Relaxed surfaces of AlFe2B2 (Cmmm)

Miller indices refer to the conventional cell with roughly a = 2.9 Å, b = 11.0 Å, c = 2.9 Å. A slab's termination, or an adsorbate's site, needn't be the most stable one. Unless it was free, the lattice is the bulk crystal's, which may come from another functional.

A (010) slab (4 Al, 8 B and 8 Fe atoms, net moment 10.8 μB), relaxed in RPBE:
20
Lattice="2.8847 0 0 0 5.86 0 0 0 25.2231" pbc="T T F"
Al 0 0 7.113
Fe 1.442 1.457 8.756
Fe 1.442 4.403 8.756
B 0 2.93 9.282
B 0 0 9.374
B 0 1.476 10.321
B 0 4.384 10.321
Fe 1.442 0 11.006
Fe 1.442 2.93 10.974
Al 0 1.476 12.612
Al 0 4.384 12.612
Fe 1.442 0 14.218
Fe 1.442 2.93 14.249
B 0 1.476 14.902
B 0 4.384 14.902
B 0 0 15.85
B 0 2.93 15.941
Fe 1.442 1.457 16.467
Fe 1.442 4.403 16.467
Al 0 0 18.11

A (010) slab with Cl added as an adsorbate (12 Al, 24 B, 1 Cl and 24 Fe atoms, net moment 31.3 μB), relaxed in RPBE with the first 33 atoms held:
61
Lattice="2.8847 5.86 0 -5.7694 5.86 0 0 0 25.2231" pbc="T T F"
Al 0 0 5.863
Al -2.885 5.86 5.863
Al 0 5.86 5.863
Fe -4.327 4.403 7.506
Fe -1.442 4.403 7.506
Fe 1.442 4.403 7.506
Fe -4.327 7.317 7.506
Fe -1.442 7.317 7.506
Fe 1.442 7.317 7.506
B -2.885 2.93 8.032
B 0 2.93 8.032
B -2.885 8.79 8.032
B 0 0 8.124
B -2.885 5.86 8.124
B 0 5.86 8.124
B 0 1.476 9.071
B -2.885 4.384 9.071
B 0 4.384 9.071
B -2.885 7.336 9.071
B 0 7.336 9.071
B -2.885 10.244 9.071
Fe -1.442 2.93 9.724
Fe 1.442 2.93 9.724
Fe -1.442 8.79 9.724
Fe -4.327 5.86 9.756
Fe -1.442 5.86 9.756
Fe 1.442 5.86 9.756
Al 0 1.476 11.362
Al -2.885 4.384 11.362
Al 0 4.384 11.362
Al -2.885 7.336 11.362
Al 0 7.336 11.362
Al -2.885 10.244 11.362
Fe -1.443 2.934 12.998
Fe -4.323 5.86 12.972
Fe -1.447 5.86 12.972
Fe 1.442 5.86 12.952
Fe -4.326 8.786 12.998
Fe -1.442 8.79 13.003
B 0 1.482 13.648
B 0 4.378 13.648
B 0 7.34 13.644
B -2.884 10.24 13.644
B -2.884 4.383 13.664
B -2.886 7.337 13.664
B -2.885 5.86 14.609
B 0.002 5.86 14.573
B 2.883 5.86 14.573
B -2.875 2.923 14.695
B 0 2.93 14.697
B -2.894 8.797 14.695
Fe -4.338 4.407 15.228
Fe -1.43 4.414 15.233
Fe 1.444 4.445 15.207
Fe -4.34 7.306 15.233
Fe -1.431 7.313 15.228
Fe 1.441 7.275 15.207
Al -5.75 5.857 16.846
Al -0.019 5.863 16.846
Al -2.885 5.86 16.867
Cl 1.442 5.86 18.765

A (010) slab with Cl added as an adsorbate (12 Al, 24 B, 1 Cl and 24 Fe atoms, net moment 31.3 μB), relaxed in RPBE with the first 33 atoms held:
61
Lattice="2.8847 5.86 0 -5.7694 5.86 0 0 0 25.2231" pbc="T T F"
Al 0 0 5.863
Al -2.885 5.86 5.863
Al 0 5.86 5.863
Fe -4.327 4.403 7.506
Fe -1.442 4.403 7.506
Fe 1.442 4.403 7.506
Fe -4.327 7.317 7.506
Fe -1.442 7.317 7.506
Fe 1.442 7.317 7.506
B -2.885 2.93 8.032
B 0 2.93 8.032
B -2.885 8.79 8.032
B 0 0 8.124
B -2.885 5.86 8.124
B 0 5.86 8.124
B 0 1.476 9.071
B -2.885 4.384 9.071
B 0 4.384 9.071
B -2.885 7.336 9.071
B 0 7.336 9.071
B -2.885 10.244 9.071
Fe -1.442 2.93 9.724
Fe 1.442 2.93 9.724
Fe -1.442 8.79 9.724
Fe -4.327 5.86 9.756
Fe -1.442 5.86 9.756
Fe 1.442 5.86 9.756
Al 0 1.476 11.362
Al -2.885 4.384 11.362
Al 0 4.384 11.362
Al -2.885 7.336 11.362
Al 0 7.336 11.362
Al -2.885 10.244 11.362
Fe -1.438 2.924 12.997
Fe 1.442 2.93 13.01
Fe -4.329 5.86 12.971
Fe -1.442 5.86 12.959
Fe 1.445 5.86 12.971
Fe -1.447 8.796 12.997
B -2.889 4.379 13.642
B 0.004 7.341 13.642
B 0.004 1.474 13.663
B 0.009 4.375 13.65
B -2.894 7.345 13.65
B -2.889 10.246 13.663
B 0 0 14.606
B -2.884 5.858 14.572
B -0.001 5.862 14.572
B -2.885 2.93 14.68
B 0.014 2.92 14.7
B -2.899 8.8 14.7
Fe -4.324 4.429 15.237
Fe -1.439 4.4 15.194
Fe 1.437 4.444 15.247
Fe -4.322 7.276 15.247
Fe -1.446 7.32 15.194
Fe 1.439 7.291 15.237
Al -2.811 5.856 16.815
Al -0.074 5.864 16.815
Al 0 0 16.913
Cl 0 0 19.079

A (010) slab with OH added as an adsorbate (12 Al, 24 B, 24 Fe, 1 H and 1 O atoms, net moment 31.5 μB), relaxed in RPBE with the first 33 atoms held:
62
Lattice="2.8847 5.86 0 -5.7694 5.86 0 0 0 25.2231" pbc="T T F"
Al 0 0 5.863
Al -2.885 5.86 5.863
Al 0 5.86 5.863
Fe -4.327 4.403 7.506
Fe -1.442 4.403 7.506
Fe 1.442 4.403 7.506
Fe -4.327 7.317 7.506
Fe -1.442 7.317 7.506
Fe 1.442 7.317 7.506
B -2.885 2.93 8.032
B 0 2.93 8.032
B -2.885 8.79 8.032
B 0 0 8.124
B -2.885 5.86 8.124
B 0 5.86 8.124
B 0 1.476 9.071
B -2.885 4.384 9.071
B 0 4.384 9.071
B -2.885 7.336 9.071
B 0 7.336 9.071
B -2.885 10.244 9.071
Fe -1.442 2.93 9.724
Fe 1.442 2.93 9.724
Fe -1.442 8.79 9.724
Fe -4.327 5.86 9.756
Fe -1.442 5.86 9.756
Fe 1.442 5.86 9.756
Al 0 1.476 11.362
Al -2.885 4.384 11.362
Al 0 4.384 11.362
Al -2.885 7.336 11.362
Al 0 7.336 11.362
Al -2.885 10.244 11.362
Fe -1.442 5.859 12.95
Fe -1.439 2.922 12.998
Fe 1.441 2.929 13.007
Fe -4.332 5.86 12.976
Fe 1.447 5.859 12.976
Fe -1.444 8.801 12.991
B -2.885 4.38 13.644
B 0.003 4.38 13.644
B -2.889 7.34 13.64
B 0.005 7.341 13.643
B -0.001 1.473 13.671
B -2.886 10.246 13.667
B -2.881 5.861 14.579
B -0.004 5.86 14.578
B 2.884 5.858 14.624
B -2.879 2.931 14.69
B -0.01 2.934 14.698
B -2.881 8.786 14.695
Fe -4.313 4.403 15.232
Fe -1.441 4.438 15.19
Fe 1.429 4.402 15.233
Fe -4.312 7.311 15.235
Fe -1.443 7.299 15.176
Fe 1.425 7.305 15.241
Al -2.876 5.839 16.853
Al -0.013 5.835 16.852
Al -5.766 5.858 16.885
O -1.444 5.91 18.185
H -1.442 6.591 18.882
